Relaxed structures from a DFT study of Al(CH3)2Cl adsorbed on Al-terminated θ-CuAl2(001) precovered with 6.8 CH3 per nm²

They can include metastable forms and reference structures, such as a clean host or a free molecule. Learned potentials proposed many of the starting structures, and made any amorphous part.

A slab (Al65C12ClCu24H36), relaxed in rev-vdW-DF2 with the first 48 atoms held:
138
Lattice="12.0884 0 0 0 12.0884 0 0 0 27.5" pbc="T T F"
Al 3.979 0.957 6
Al 10.023 0.957 6
Al 0.957 2.065 6
Al 7.001 2.065 6
Al 5.088 3.979 6
Al 11.132 3.979 6
Al 2.065 5.088 6
Al 8.11 5.088 6
Al 3.979 7.001 6
Al 10.023 7.001 6
Al 0.957 8.11 6
Al 7.001 8.11 6
Al 5.088 10.023 6
Al 11.132 10.023 6
Al 2.065 11.132 6
Al 8.11 11.132 6
Cu 0 0 7.218
Cu 6.044 0 7.218
Cu 3.022 3.022 7.218
Cu 9.066 3.022 7.218
Cu 0 6.044 7.218
Cu 6.044 6.044 7.218
Cu 3.022 9.066 7.218
Cu 9.066 9.066 7.218
Al 2.065 0.957 8.435
Al 8.11 0.957 8.435
Al 5.088 2.065 8.435
Al 11.132 2.065 8.435
Al 0.957 3.979 8.435
Al 7.001 3.979 8.435
Al 3.979 5.088 8.435
Al 10.023 5.088 8.435
Al 2.065 7.001 8.435
Al 8.11 7.001 8.435
Al 5.088 8.11 8.435
Al 11.132 8.11 8.435
Al 0.957 10.023 8.435
Al 7.001 10.023 8.435
Al 3.979 11.132 8.435
Al 10.023 11.132 8.435
Cu 0 0 9.653
Cu 6.044 0 9.653
Cu 3.022 3.022 9.653
Cu 9.066 3.022 9.653
Cu 0 6.044 9.653
Cu 6.044 6.044 9.653
Cu 3.022 9.066 9.653
Cu 9.066 9.066 9.653
Al 0.915 2.108 10.742
Al 5.119 3.948 10.757
Al 10.04 6.992 10.828
Al 0.998 8.075 10.827
Al 6.979 8.148 10.763
Al 11.151 9.987 10.761
Al 5.044 10.059 10.822
Al 8.094 11.144 10.827
Al 3.959 0.931 10.862
Al 10.017 0.993 10.861
Al 7.066 2.019 10.887
Al 11.056 4.037 10.889
Al 2.087 5.115 10.86
Al 8.113 5.054 10.858
Al 3.965 6.978 10.855
Al 2.082 11.155 10.853
Cu 12.082 0.054 12.117
Cu 3.021 3.02 12.081
Cu 6.055 6.001 12.116
Cu 3.018 9.063 12.126
Cu 9.061 9.067 12.095
Cu 12.075 6.097 12.195
Cu 6.06 12.049 12.185
Cu 9.063 3.027 12.252
Al 0.759 3.837 12.94
Al 5.277 2.216 12.953
Al 8.293 6.846 12.954
Al 5.315 8.18 12.961
Al 0.719 9.963 12.957
Al 9.842 11.282 12.952
Al 1.709 1.327 13.369
Al 4.326 4.745 13.377
Al 1.581 7.504 13.542
Al 4.447 10.656 13.51
Al 7.915 1.117 13.599
Al 10.921 1.834 13.605
Al 7.203 4.215 13.619
Al 10.22 4.931 13.611
Al 10.847 8.031 13.579
Al 7.273 10.116 13.575
C 2.178 1.28 15.318
C 3.767 4.825 15.273
H 2.675 4.895 15.373
C 4.005 10.703 15.444
H 3.261 1.176 15.453
C 7.49 1.282 15.544
C 1.973 7.505 15.491
C 10.926 1.349 15.554
C 7.178 4.696 15.566
C 10.656 4.763 15.56
C 10.585 8.188 15.554
C 7.508 9.964 15.554
H 2.919 10.726 15.613
H 11.199 0.287 15.675
H 6.41 1.196 15.738
H 1.839 2.273 15.658
H 4.087 3.874 15.729
H 11.74 4.84 15.742
H 6.913 5.76 15.681
H 3.053 7.495 15.689
H 1.631 0.472 15.823
H 4.225 5.642 15.847
H 7.374 8.902 15.825
H 10.71 9.251 15.823
H 9.589 7.87 15.893
H 1.566 8.447 15.894
H 4.383 9.759 15.869
H 8.499 10.28 15.907
H 9.958 1.505 16.046
H 7.827 2.233 15.978
H 10.307 3.816 15.993
H 1.51 6.672 16.038
H 4.47 11.532 15.997
H 7.99 0.467 16.087
H 11.671 1.956 16.088
H 6.417 4.098 16.09
H 8.14 4.532 16.07
H 10.168 5.584 16.105
H 11.34 7.613 16.108
H 6.746 10.545 16.093
H 1.923 4.151 17.578
Cl 4.605 1.855 17.882
H 0.417 3.253 17.919
Al 2.458 1.649 17.966
H 2.374 11.157 18.083
C 1.485 3.335 18.174
H 0.727 11.842 18.188
C 1.776 11.983 18.497
H 1.538 3.652 19.23
H 1.802 11.881 19.595

A slab (Al65C12ClCu24H36), relaxed in rev-vdW-DF2 with the first 48 atoms held:
138
Lattice="12.0884 0 0 0 12.0884 0 0 0 27.5" pbc="T T F"
Al 3.979 0.957 6
Al 10.023 0.957 6
Al 0.957 2.065 6
Al 7.001 2.065 6
Al 5.088 3.979 6
Al 11.132 3.979 6
Al 2.065 5.088 6
Al 8.11 5.088 6
Al 3.979 7.001 6
Al 10.023 7.001 6
Al 0.957 8.11 6
Al 7.001 8.11 6
Al 5.088 10.023 6
Al 11.132 10.023 6
Al 2.065 11.132 6
Al 8.11 11.132 6
Cu 0 0 7.218
Cu 6.044 0 7.218
Cu 3.022 3.022 7.218
Cu 9.066 3.022 7.218
Cu 0 6.044 7.218
Cu 6.044 6.044 7.218
Cu 3.022 9.066 7.218
Cu 9.066 9.066 7.218
Al 2.065 0.957 8.435
Al 8.11 0.957 8.435
Al 5.088 2.065 8.435
Al 11.132 2.065 8.435
Al 0.957 3.979 8.435
Al 7.001 3.979 8.435
Al 3.979 5.088 8.435
Al 10.023 5.088 8.435
Al 2.065 7.001 8.435
Al 8.11 7.001 8.435
Al 5.088 8.11 8.435
Al 11.132 8.11 8.435
Al 0.957 10.023 8.435
Al 7.001 10.023 8.435
Al 3.979 11.132 8.435
Al 10.023 11.132 8.435
Cu 0 0 9.653
Cu 6.044 0 9.653
Cu 3.022 3.022 9.653
Cu 9.066 3.022 9.653
Cu 0 6.044 9.653
Cu 6.044 6.044 9.653
Cu 3.022 9.066 9.653
Cu 9.066 9.066 9.653
Al 4 1.034 10.828
Al 6.943 2.127 10.808
Al 11.192 3.936 10.751
Al 2.072 5.057 10.823
Al 4.003 7.008 10.794
Al 9.992 7.006 10.773
Al 0.897 8.183 10.82
Al 5.15 9.977 10.845
Al 2.072 11.149 10.767
Al 8.118 11.126 10.794
Al 10.018 0.923 10.88
Al 1.024 2.021 10.858
Al 5.039 4.021 10.924
Al 8.056 5.076 10.865
Al 7.02 8.095 10.986
Al 11.109 10.057 10.951
Cu 0.013 6.046 12.045
Cu 6.029 0.049 12.069
Cu 3.025 9.088 12.091
Cu 9.078 9.065 12.148
Cu 3.005 3.039 12.212
Cu 9.046 3.006 12.201
Cu 6.042 6.064 12.22
Cu 0.041 12.083 12.154
Al 9.918 5.257 12.907
Al 2.179 6.835 12.875
Al 3.84 11.369 12.883
Al 11.354 2.286 12.959
Al 8.103 0.886 13.101
Al 6.875 3.895 13.229
Al 10.923 7.844 13.32
Al 7.23 10.296 13.285
Al 10.133 11.068 13.384
Al 4.951 1.893 13.534
Al 1.077 4.229 13.52
Al 8.008 7.149 13.507
Al 4.645 7.72 13.5
Al 1.401 10.445 13.507
Al 1.859 1.21 13.592
Al 4.119 4.866 13.586
Al 9.064 3.295 14.819
H 6.815 5.171 15.124
C 6.724 10.303 15.204
C 11.27 7.782 15.275
Cl 8.138 1.227 15.413
C 7.313 4.236 15.412
C 1 4.901 15.401
C 4.401 8.075 15.448
H 5.885 10.996 15.351
C 10.421 11.069 15.357
C 4.702 1.407 15.474
H 1.467 5.889 15.522
C 8.047 7.363 15.502
H 0.247 7.853 15.519
C 1.69 10.115 15.459
H 4.49 0.338 15.624
C 1.443 1.315 15.55
C 4.237 4.857 15.592
H 12.022 5.028 15.615
H 10.926 6.791 15.605
H 4.3 9.148 15.644
H 6.457 9.332 15.619
H 11.264 10.441 15.65
H 10.627 0.008 15.689
H 0.385 1.07 15.728
H 3.46 7.588 15.746
H 1.753 9.046 15.69
H 2.671 10.553 15.698
H 6.564 3.554 15.833
H 8.443 8.351 15.768
H 10.723 8.538 15.847
H 7.575 10.69 15.78
H 3.872 1.962 15.926
H 8.741 6.614 15.909
H 9.53 10.716 15.896
H 5.617 1.635 16.039
H 1.635 2.312 15.966
H 4.355 3.856 16.023
H 3.316 5.288 15.997
H 5.063 5.479 15.954
H 7.082 7.236 16.009
H 2.053 0.596 16.111
H 5.193 7.675 16.092
H 0.954 10.579 16.124
H 1.42 4.227 16.158
H 11.221 2.937 16.32
H 7.934 4.577 16.263
C 10.25 3.442 16.395
H 10.429 4.484 16.701
H 9.676 2.954 17.203

A slab (Al65C12ClCu24H36), relaxed in rev-vdW-DF2 with the first 48 atoms held:
138
Lattice="12.0884 0 0 0 12.0884 0 0 0 27.5" pbc="T T F"
Al 3.979 0.957 6
Al 10.023 0.957 6
Al 0.957 2.065 6
Al 7.001 2.065 6
Al 5.088 3.979 6
Al 11.132 3.979 6
Al 2.065 5.088 6
Al 8.11 5.088 6
Al 3.979 7.001 6
Al 10.023 7.001 6
Al 0.957 8.11 6
Al 7.001 8.11 6
Al 5.088 10.023 6
Al 11.132 10.023 6
Al 2.065 11.132 6
Al 8.11 11.132 6
Cu 0 0 7.218
Cu 6.044 0 7.218
Cu 3.022 3.022 7.218
Cu 9.066 3.022 7.218
Cu 0 6.044 7.218
Cu 6.044 6.044 7.218
Cu 3.022 9.066 7.218
Cu 9.066 9.066 7.218
Al 2.065 0.957 8.435
Al 8.11 0.957 8.435
Al 5.088 2.065 8.435
Al 11.132 2.065 8.435
Al 0.957 3.979 8.435
Al 7.001 3.979 8.435
Al 3.979 5.088 8.435
Al 10.023 5.088 8.435
Al 2.065 7.001 8.435
Al 8.11 7.001 8.435
Al 5.088 8.11 8.435
Al 11.132 8.11 8.435
Al 0.957 10.023 8.435
Al 7.001 10.023 8.435
Al 3.979 11.132 8.435
Al 10.023 11.132 8.435
Cu 0 0 9.653
Cu 6.044 0 9.653
Cu 3.022 3.022 9.653
Cu 9.066 3.022 9.653
Cu 0 6.044 9.653
Cu 6.044 6.044 9.653
Cu 3.022 9.066 9.653
Cu 9.066 9.066 9.653
Al 0.924 2.099 10.752
Al 5.12 3.951 10.755
Al 10.039 6.989 10.823
Al 0.999 8.072 10.829
Al 6.978 8.147 10.767
Al 11.153 9.986 10.761
Al 5.043 10.058 10.825
Al 8.09 11.139 10.831
Al 3.955 0.931 10.863
Al 10.016 0.985 10.852
Al 7.069 2.018 10.885
Al 11.064 4.029 10.885
Al 2.087 5.119 10.855
Al 8.112 5.051 10.854
Al 3.966 6.98 10.851
Al 2.079 11.153 10.86
Cu 12.084 0.049 12.12
Cu 3.027 3.034 12.075
Cu 6.053 5.995 12.121
Cu 3.014 9.062 12.127
Cu 9.065 9.06 12.094
Cu 12.071 6.089 12.194
Cu 6.055 12.045 12.187
Cu 9.067 3.021 12.252
Al 5.285 2.219 12.94
Al 0.772 3.833 12.938
Al 8.304 6.834 12.949
Al 5.308 8.172 12.962
Al 0.716 9.958 12.97
Al 9.838 11.28 12.95
Al 1.735 1.312 13.373
Al 4.338 4.728 13.403
Al 1.581 7.493 13.538
Al 4.447 10.647 13.519
Al 7.912 1.111 13.6
Al 10.937 1.841 13.572
Al 7.215 4.214 13.615
Al 10.233 4.915 13.619
Al 10.847 8.025 13.588
Al 7.272 10.107 13.568
C 2.289 1.307 15.279
C 3.805 4.786 15.313
H 3.383 1.26 15.382
H 2.715 4.852 15.437
H 11.223 0.262 15.546
C 7.476 1.304 15.543
C 10.964 1.334 15.543
C 1.985 7.463 15.481
C 7.505 9.943 15.541
C 4.03 10.676 15.458
C 7.207 4.709 15.561
C 10.681 4.721 15.566
C 10.546 8.149 15.558
H 2.948 10.699 15.644
H 6.388 1.271 15.716
H 1.964 2.275 15.694
H 4.131 3.826 15.746
H 11.77 4.742 15.737
H 6.935 5.772 15.671
H 3.066 7.435 15.673
H 7.381 8.877 15.801
H 10.579 9.214 15.84
H 1.851 0.502 15.882
H 4.275 5.596 15.887
H 9.573 7.752 15.881
H 1.594 8.402 15.903
H 4.42 9.735 15.876
H 8.486 10.268 15.913
H 9.997 1.504 16.031
H 11.753 1.938 16.014
H 7.852 2.24 15.979
H 10.289 3.793 16.003
H 1.513 6.626 16.015
H 4.499 11.51 16
H 7.926 0.471 16.103
H 6.454 4.112 16.096
H 8.173 4.556 16.059
H 10.241 5.563 16.119
H 11.338 7.633 16.12
H 6.734 10.508 16.083
H 0.465 10.588 16.435
C 0.534 10.879 17.498
H 1.592 11.1 17.712
Al 11.436 0.289 17.968
H 0.253 9.988 18.082
H 0.874 2.335 18.336
Cl 9.416 11.762 18.369
H 11.26 2.773 18.636
C 12.012 1.979 18.764
H 0.082 1.857 19.849

A slab (Al65C12ClCu24H36), relaxed in rev-vdW-DF2 with the first 48 atoms held:
138
Lattice="12.0884 0 0 0 12.0884 0 0 0 27.5" pbc="T T F"
Al 3.979 0.957 6
Al 10.023 0.957 6
Al 0.957 2.065 6
Al 7.001 2.065 6
Al 5.088 3.979 6
Al 11.132 3.979 6
Al 2.065 5.088 6
Al 8.11 5.088 6
Al 3.979 7.001 6
Al 10.023 7.001 6
Al 0.957 8.11 6
Al 7.001 8.11 6
Al 5.088 10.023 6
Al 11.132 10.023 6
Al 2.065 11.132 6
Al 8.11 11.132 6
Cu 0 0 7.218
Cu 6.044 0 7.218
Cu 3.022 3.022 7.218
Cu 9.066 3.022 7.218
Cu 0 6.044 7.218
Cu 6.044 6.044 7.218
Cu 3.022 9.066 7.218
Cu 9.066 9.066 7.218
Al 2.065 0.957 8.435
Al 8.11 0.957 8.435
Al 5.088 2.065 8.435
Al 11.132 2.065 8.435
Al 0.957 3.979 8.435
Al 7.001 3.979 8.435
Al 3.979 5.088 8.435
Al 10.023 5.088 8.435
Al 2.065 7.001 8.435
Al 8.11 7.001 8.435
Al 5.088 8.11 8.435
Al 11.132 8.11 8.435
Al 0.957 10.023 8.435
Al 7.001 10.023 8.435
Al 3.979 11.132 8.435
Al 10.023 11.132 8.435
Cu 0 0 9.653
Cu 6.044 0 9.653
Cu 3.022 3.022 9.653
Cu 9.066 3.022 9.653
Cu 0 6.044 9.653
Cu 6.044 6.044 9.653
Cu 3.022 9.066 9.653
Cu 9.066 9.066 9.653
Al 9.961 0.904 10.794
Al 0.97 2.068 10.797
Al 5.082 3.959 10.793
Al 11.151 4.007 10.801
Al 8.136 5.13 10.775
Al 3.929 6.943 10.847
Al 0.941 8.125 10.781
Al 7.035 8.122 10.804
Al 5.095 10.045 10.77
Al 11.065 10.057 10.835
Al 2.135 11.202 10.822
Al 6.976 2.079 10.886
Al 10.07 7.077 10.853
Al 8.069 11.094 10.897
Al 4.014 0.996 10.964
Al 2.045 5.063 10.979
Cu 12.067 0.029 12.075
Cu 6.109 6.083 12.076
Cu 3.017 9.069 12.079
Cu 6.045 0.024 12.173
Cu 2.966 3.005 12.166
Cu 9.013 3.066 12.186
Cu 0.037 6.1 12.176
Cu 9.045 9.078 12.212
Al 11.22 2.256 12.918
Al 9.835 5.382 12.94
Al 5.284 8.285 12.881
Al 0.769 9.945 12.877
Al 8.253 0.841 13.117
Al 6.892 4.006 13.184
Al 4.17 4.931 13.2
Al 4.973 2.02 13.426
Al 4.319 10.792 13.405
Al 1.609 1.332 13.481
Al 1.006 4.174 13.518
Al 1.667 7.493 13.523
Al 10.248 10.975 13.502
Al 7.858 7.242 13.58
Al 10.918 7.982 13.564
Al 7.199 10.25 13.578
Al 9.023 3.507 14.821
H 6.544 5.13 15.148
C 4.131 5.558 15.087
H 4.794 6.429 15.2
C 3.882 10.585 15.336
C 1.399 0.936 15.423
Cl 8.372 1.368 15.424
C 4.713 1.803 15.395
C 7.134 4.234 15.375
C 1.28 4.214 15.493
H 3.144 5.835 15.452
C 10.905 7.538 15.517
C 1.96 7.835 15.473
H 2.802 10.495 15.496
C 10.69 10.883 15.461
H 0.335 1.108 15.647
H 3.917 1.095 15.633
C 7.574 7.409 15.562
H 4.332 9.626 15.631
C 7.092 10.597 15.551
H 11.74 10.611 15.639
H 6.465 3.446 15.735
H 4.502 4.759 15.745
H 11.411 6.571 15.653
H 3.026 7.967 15.688
H 1.453 8.781 15.717
H 6.569 11.545 15.724
H 1.619 11.981 15.679
H 4.428 2.765 15.846
H 2.294 3.89 15.759
H 5.635 1.452 15.883
H 0.583 3.495 15.932
H 6.513 7.419 15.856
H 8.022 8.34 15.925
H 10.517 11.87 15.914
H 1.091 5.187 15.964
H 9.907 7.461 15.954
H 6.502 9.803 16.024
H 10.061 10.152 15.986
H 4.284 11.357 15.998
H 1.994 1.589 16.071
H 8.065 6.584 16.094
H 1.558 7.068 16.145
H 11.463 8.293 16.084
H 8.066 10.651 16.054
H 7.712 4.575 16.253
C 10.17 3.795 16.404
H 10.888 2.972 16.529
H 10.711 4.746 16.457
H 9.479 3.743 17.264
